Relaxed structures from a DFT study of OH adsorbed on Rh(111) precovered with 9.9 O per nm²

They can include metastable forms and reference structures, such as a clean host or a free molecule. Learned potentials proposed many of the starting structures, and made any amorphous part.

A slab (HO11Rh64), relaxed in rev-vdW-DF2 with the first 32 atoms held:
76
Lattice="10.7803 0 0 -5.3901 9.336 0 0 0 22.5" pbc="T T F"
Rh 0 1.556 6
Rh 2.695 1.556 6
Rh 5.39 1.556 6
Rh 8.085 1.556 6
Rh -1.347 3.89 6
Rh 1.347 3.89 6
Rh 4.043 3.89 6
Rh 6.738 3.89 6
Rh -2.695 6.224 6
Rh 0 6.224 6
Rh 2.695 6.224 6
Rh 5.39 6.224 6
Rh -4.043 8.558 6
Rh -1.348 8.558 6
Rh 1.348 8.558 6
Rh 4.043 8.558 6
Rh 1.347 0.778 8.2
Rh 4.043 0.778 8.2
Rh 6.738 0.778 8.2
Rh 9.433 0.778 8.2
Rh 0 3.112 8.2
Rh 2.695 3.112 8.2
Rh 5.39 3.112 8.2
Rh 8.085 3.112 8.2
Rh -1.347 5.446 8.2
Rh 1.347 5.446 8.2
Rh 4.043 5.446 8.2
Rh 6.738 5.446 8.2
Rh -2.695 7.78 8.2
Rh 0 7.78 8.2
Rh 2.695 7.78 8.2
Rh 5.39 7.78 8.2
Rh 1.35 2.321 10.342
Rh 6.726 6.994 10.339
Rh 0 0.003 10.4
Rh 5.397 0.002 10.391
Rh 8.079 0.009 10.403
Rh -1.344 2.345 10.375
Rh 4.039 2.337 10.369
Rh 6.739 2.319 10.379
Rh -2.69 4.665 10.38
Rh 0.003 4.673 10.38
Rh 2.698 4.67 10.38
Rh 5.4 4.677 10.364
Rh -1.337 7.006 10.366
Rh 1.344 6.992 10.393
Rh 4.035 7.016 10.358
Rh -2.695 9.335 10.389
Rh 1.353 3.866 12.5
Rh -2.739 6.211 12.523
Rh 2.629 1.592 12.647
Rh 4.021 3.884 12.582
Rh 6.727 3.955 12.615
Rh -4.027 8.544 12.626
Rh 1.343 8.614 12.625
Rh 5.398 1.545 12.651
Rh 0.056 1.588 12.668
Rh 8.071 1.589 12.656
Rh -1.321 3.973 12.654
Rh 0.039 6.135 12.672
Rh 2.657 6.193 12.656
Rh 5.373 6.177 12.681
Rh -1.384 8.549 12.718
Rh 4.053 8.588 12.764
O 5.387 3.129 13.829
O 8.089 3.195 13.836
O 0.036 7.736 13.822
O 3.998 0.836 13.867
O 9.457 0.879 13.89
O 1.345 2.483 13.925
O 3.972 5.381 13.869
O -2.723 7.647 13.86
O 2.624 7.772 13.859
O 5.452 7.758 13.865
O -0.497 4.953 14.308
H -1.193 5.393 14.844

A slab (HO11Rh64), relaxed in rev-vdW-DF2 with the first 32 atoms held:
76
Lattice="10.7803 0 0 -5.3901 9.336 0 0 0 22.5" pbc="T T F"
Rh 0 1.556 6
Rh 2.695 1.556 6
Rh 5.39 1.556 6
Rh 8.085 1.556 6
Rh -1.347 3.89 6
Rh 1.347 3.89 6
Rh 4.043 3.89 6
Rh 6.738 3.89 6
Rh -2.695 6.224 6
Rh 0 6.224 6
Rh 2.695 6.224 6
Rh 5.39 6.224 6
Rh -4.043 8.558 6
Rh -1.348 8.558 6
Rh 1.348 8.558 6
Rh 4.043 8.558 6
Rh 1.347 0.778 8.2
Rh 4.043 0.778 8.2
Rh 6.738 0.778 8.2
Rh 9.433 0.778 8.2
Rh 0 3.112 8.2
Rh 2.695 3.112 8.2
Rh 5.39 3.112 8.2
Rh 8.085 3.112 8.2
Rh -1.347 5.446 8.2
Rh 1.347 5.446 8.2
Rh 4.043 5.446 8.2
Rh 6.738 5.446 8.2
Rh -2.695 7.78 8.2
Rh 0 7.78 8.2
Rh 2.695 7.78 8.2
Rh 5.39 7.78 8.2
Rh 2.696 0.002 10.337
Rh 8.078 0 10.323
Rh -0.003 4.671 10.329
Rh 5.393 4.662 10.334
Rh 5.394 0.007 10.409
Rh -1.335 2.342 10.369
Rh 1.356 2.329 10.396
Rh 4.042 2.328 10.392
Rh 6.744 2.33 10.371
Rh 2.694 4.659 10.368
Rh 8.077 4.661 10.405
Rh -1.345 7.008 10.392
Rh 1.341 6.994 10.378
Rh 4.047 7.003 10.395
Rh 6.735 7.004 10.397
Rh -5.385 9.327 10.394
Rh 8.079 1.556 12.514
Rh 4.046 3.879 12.521
Rh -1.346 3.888 12.642
Rh 5.375 6.224 12.642
Rh 1.338 8.554 12.566
Rh -0.014 1.549 12.707
Rh 2.727 1.615 12.659
Rh 5.504 1.577 12.663
Rh 6.785 3.792 12.662
Rh 1.375 3.872 12.658
Rh -2.697 6.231 12.685
Rh 2.721 6.227 12.732
Rh 0.006 6.266 12.65
Rh -4.065 8.545 12.664
Rh -1.294 8.585 12.655
Rh 4.036 8.554 12.659
O 4.139 0.837 13.844
O 9.312 0.808 13.845
O -1.332 5.449 13.846
O 6.718 5.382 13.82
O 1.387 0.776 13.859
O -0.006 3.125 13.86
O 4.092 5.307 13.868
O 1.341 5.441 13.858
O -2.668 7.808 13.855
O 2.611 7.866 13.868
O 6.264 2.617 14.307
H 5.547 3.028 14.839

A slab (HO11Rh64), relaxed in rev-vdW-DF2 with the first 32 atoms held:
76
Lattice="10.7803 0 0 -5.3901 9.336 0 0 0 22.5" pbc="T T F"
Rh 0 1.556 6
Rh 2.695 1.556 6
Rh 5.39 1.556 6
Rh 8.085 1.556 6
Rh -1.347 3.89 6
Rh 1.347 3.89 6
Rh 4.043 3.89 6
Rh 6.738 3.89 6
Rh -2.695 6.224 6
Rh 0 6.224 6
Rh 2.695 6.224 6
Rh 5.39 6.224 6
Rh -4.043 8.558 6
Rh -1.348 8.558 6
Rh 1.348 8.558 6
Rh 4.043 8.558 6
Rh 1.347 0.778 8.2
Rh 4.043 0.778 8.2
Rh 6.738 0.778 8.2
Rh 9.433 0.778 8.2
Rh 0 3.112 8.2
Rh 2.695 3.112 8.2
Rh 5.39 3.112 8.2
Rh 8.085 3.112 8.2
Rh -1.347 5.446 8.2
Rh 1.347 5.446 8.2
Rh 4.043 5.446 8.2
Rh 6.738 5.446 8.2
Rh -2.695 7.78 8.2
Rh 0 7.78 8.2
Rh 2.695 7.78 8.2
Rh 5.39 7.78 8.2
Rh 1.342 2.331 10.34
Rh 4.049 6.999 10.346
Rh 2.708 0.011 10.374
Rh 8.078 0.01 10.359
Rh -1.348 2.346 10.386
Rh 4.04 2.326 10.412
Rh 6.736 2.346 10.37
Rh -2.688 4.661 10.387
Rh 0.004 4.666 10.384
Rh 2.699 4.675 10.377
Rh 5.381 4.659 10.354
Rh -1.351 6.996 10.362
Rh 1.332 6.992 10.417
Rh 6.733 7.005 10.367
Rh -0.005 9.335 10.393
Rh 5.387 9.331 10.375
Rh 1.338 3.891 12.519
Rh -2.698 6.215 12.55
Rh 4.075 8.532 12.544
Rh -0.068 1.502 12.632
Rh 5.346 1.525 12.647
Rh 8.099 1.599 12.61
Rh 6.745 3.897 12.642
Rh 2.678 6.247 12.638
Rh -4.102 8.551 12.62
Rh -1.366 8.592 12.631
Rh 2.65 1.54 12.685
Rh -1.306 3.883 12.688
Rh 0.023 6.12 12.673
Rh 5.424 6.252 12.69
Rh 1.382 8.584 12.713
Rh 4.006 3.888 12.794
O -0.023 7.721 13.814
O -2.708 7.769 13.821
O 1.255 0.745 13.887
O 6.765 0.839 13.864
O 9.417 2.332 13.902
O 2.524 3.134 13.878
O 5.432 3.058 13.868
O 6.827 5.434 13.867
O 4.016 5.526 13.877
O 2.812 7.827 13.853
O -0.623 5.02 14.312
H -1.319 5.509 14.803

A slab (HO11Rh64), relaxed in rev-vdW-DF2 with the first 32 atoms held:
76
Lattice="10.7803 0 0 -5.3901 9.336 0 0 0 22.5" pbc="T T F"
Rh 0 1.556 6
Rh 2.695 1.556 6
Rh 5.39 1.556 6
Rh 8.085 1.556 6
Rh -1.347 3.89 6
Rh 1.347 3.89 6
Rh 4.043 3.89 6
Rh 6.738 3.89 6
Rh -2.695 6.224 6
Rh 0 6.224 6
Rh 2.695 6.224 6
Rh 5.39 6.224 6
Rh -4.043 8.558 6
Rh -1.348 8.558 6
Rh 1.348 8.558 6
Rh 4.043 8.558 6
Rh 1.347 0.778 8.2
Rh 4.043 0.778 8.2
Rh 6.738 0.778 8.2
Rh 9.433 0.778 8.2
Rh 0 3.112 8.2
Rh 2.695 3.112 8.2
Rh 5.39 3.112 8.2
Rh 8.085 3.112 8.2
Rh -1.347 5.446 8.2
Rh 1.347 5.446 8.2
Rh 4.043 5.446 8.2
Rh 6.738 5.446 8.2
Rh -2.695 7.78 8.2
Rh 0 7.78 8.2
Rh 2.695 7.78 8.2
Rh 5.39 7.78 8.2
Rh -1.344 2.342 10.32
Rh 5.384 9.328 10.345
Rh 2.681 -0.001 10.353
Rh 5.403 0.004 10.357
Rh 8.091 0.009 10.386
Rh 1.356 2.331 10.382
Rh 4.042 2.345 10.361
Rh 6.734 2.33 10.407
Rh 0.012 4.662 10.387
Rh 2.706 4.673 10.385
Rh 5.386 4.663 10.412
Rh 8.074 4.669 10.36
Rh -1.348 6.994 10.362
Rh 1.343 6.99 10.387
Rh 4.041 6.997 10.408
Rh 6.738 6.983 10.38
Rh -1.335 3.893 12.508
Rh -4.039 8.584 12.536
Rh -1.361 8.556 12.462
Rh 1.318 8.6 12.543
Rh 2.63 1.47 12.647
Rh 0.009 1.564 12.556
Rh 1.254 3.8 12.623
Rh -2.633 6.309 12.638
Rh -0.113 6.275 12.638
Rh 5.395 1.463 12.663
Rh 8.089 1.576 12.664
Rh 6.763 3.867 12.738
Rh 3.996 3.837 12.818
Rh 2.609 6.226 12.771
Rh 5.39 6.248 12.752
Rh 4.028 8.581 12.79
O 1.152 5.374 13.823
O 6.843 5.5 13.839
O 4.005 0.603 13.855
O 9.516 0.893 13.876
O 2.532 2.991 13.895
O 5.424 2.982 13.901
O 8.239 3.164 13.867
O 4.01 5.466 13.923
O 2.498 7.886 13.898
O 5.536 7.881 13.886
O -1.361 6.539 14.291
H -1.372 5.729 14.849

A slab (HO11Rh64), relaxed in rev-vdW-DF2 with the first 32 atoms held:
76
Lattice="10.7803 0 0 -5.3901 9.336 0 0 0 22.5" pbc="T T F"
Rh 0 1.556 6
Rh 2.695 1.556 6
Rh 5.39 1.556 6
Rh 8.085 1.556 6
Rh -1.347 3.89 6
Rh 1.347 3.89 6
Rh 4.043 3.89 6
Rh 6.738 3.89 6
Rh -2.695 6.224 6
Rh 0 6.224 6
Rh 2.695 6.224 6
Rh 5.39 6.224 6
Rh -4.043 8.558 6
Rh -1.348 8.558 6
Rh 1.348 8.558 6
Rh 4.043 8.558 6
Rh 1.347 0.778 8.2
Rh 4.043 0.778 8.2
Rh 6.738 0.778 8.2
Rh 9.433 0.778 8.2
Rh 0 3.112 8.2
Rh 2.695 3.112 8.2
Rh 5.39 3.112 8.2
Rh 8.085 3.112 8.2
Rh -1.347 5.446 8.2
Rh 1.347 5.446 8.2
Rh 4.043 5.446 8.2
Rh 6.738 5.446 8.2
Rh -2.695 7.78 8.2
Rh 0 7.78 8.2
Rh 2.695 7.78 8.2
Rh 5.39 7.78 8.2
Rh 2.69 4.662 10.35
Rh 1.348 7.004 10.327
Rh 0.01 0.005 10.382
Rh 5.379 0.01 10.378
Rh -1.341 2.334 10.359
Rh 1.341 2.335 10.394
Rh 4.053 2.312 10.376
Rh 6.742 2.329 10.375
Rh -2.682 4.674 10.376
Rh -0.001 4.668 10.418
Rh 5.393 4.661 10.359
Rh -4.04 7.01 10.357
Rh -1.349 6.986 10.388
Rh 4.048 7 10.38
Rh -2.694 9.334 10.403
Rh 2.697 9.334 10.368
Rh 4.064 3.885 12.53
Rh 1.339 8.582 12.546
Rh 8.017 1.513 12.594
Rh 2.745 1.554 12.646
Rh 5.369 1.56 12.599
Rh 6.662 3.869 12.562
Rh 2.703 6.24 12.559
Rh 5.306 6.157 12.615
Rh 3.929 8.514 12.616
Rh -1.33 8.595 12.62
Rh -1.378 3.936 12.666
Rh -2.69 6.176 12.679
Rh -0.005 6.25 12.681
Rh 1.377 3.912 12.79
Rh -4.073 8.524 12.783
Rh -0.051 1.55 12.851
O 7.969 3.075 13.81
O 6.648 5.373 13.844
O 9.244 0.675 13.891
O 1.442 0.796 13.905
O 2.88 3.131 13.87
O -0.075 3.205 13.931
O 1.45 5.577 13.884
O -2.606 7.741 13.868
O 5.228 7.685 13.85
O 0.078 7.883 13.85
O 5.42 1.506 14.534
H 6.113 2.105 14.884

A slab (O10Rh64), relaxed in rev-vdW-DF2 with the first 32 atoms held:
74
Lattice="10.7803 0 0 -5.3901 9.336 0 0 0 22.5" pbc="T T F"
Rh 0 1.556 6
Rh 2.695 1.556 6
Rh 5.39 1.556 6
Rh 8.085 1.556 6
Rh -1.347 3.89 6
Rh 1.347 3.89 6
Rh 4.043 3.89 6
Rh 6.738 3.89 6
Rh -2.695 6.224 6
Rh 0 6.224 6
Rh 2.695 6.224 6
Rh 5.39 6.224 6
Rh -4.043 8.558 6
Rh -1.348 8.558 6
Rh 1.348 8.558 6
Rh 4.043 8.558 6
Rh 1.347 0.778 8.2
Rh 4.043 0.778 8.2
Rh 6.738 0.778 8.2
Rh 9.433 0.778 8.2
Rh 0 3.112 8.2
Rh 2.695 3.112 8.2
Rh 5.39 3.112 8.2
Rh 8.085 3.112 8.2
Rh -1.347 5.446 8.2
Rh 1.347 5.446 8.2
Rh 4.043 5.446 8.2
Rh 6.738 5.446 8.2
Rh -2.695 7.78 8.2
Rh 0 7.78 8.2
Rh 2.695 7.78 8.2
Rh 5.39 7.78 8.2
Rh 2.695 0.001 10.341
Rh 8.077 0.003 10.33
Rh 0 4.671 10.336
Rh 5.388 4.66 10.327
Rh -1.338 2.342 10.376
Rh 1.356 2.328 10.397
Rh 4.037 2.34 10.377
Rh 6.747 2.334 10.358
Rh -2.683 4.668 10.374
Rh 2.69 4.664 10.38
Rh -1.348 7.008 10.4
Rh 1.343 6.994 10.384
Rh 4.049 7.002 10.396
Rh 6.733 7.002 10.401
Rh 0.005 9.323 10.374
Rh 5.391 9.33 10.395
Rh 5.451 1.598 12.547
Rh 8.007 1.599 12.571
Rh 6.734 3.806 12.574
Rh -1.371 3.881 12.649
Rh 4.052 3.873 12.566
Rh 1.331 8.582 12.574
Rh -0.021 1.562 12.702
Rh 2.76 1.618 12.672
Rh 1.369 3.875 12.659
Rh -2.711 6.215 12.701
Rh 2.711 6.241 12.724
Rh 5.386 6.208 12.653
Rh -0.007 6.27 12.658
Rh -4.067 8.546 12.66
Rh -1.279 8.597 12.675
Rh 4.027 8.568 12.66
O 1.39 0.781 13.845
O 9.285 0.834 13.835
O 6.707 5.294 13.837
O 4.207 0.881 13.874
O -0.009 3.127 13.862
O 4.08 5.327 13.867
O -1.341 5.442 13.855
O 1.336 5.448 13.852
O -2.68 7.816 13.856
O 2.61 7.879 13.869
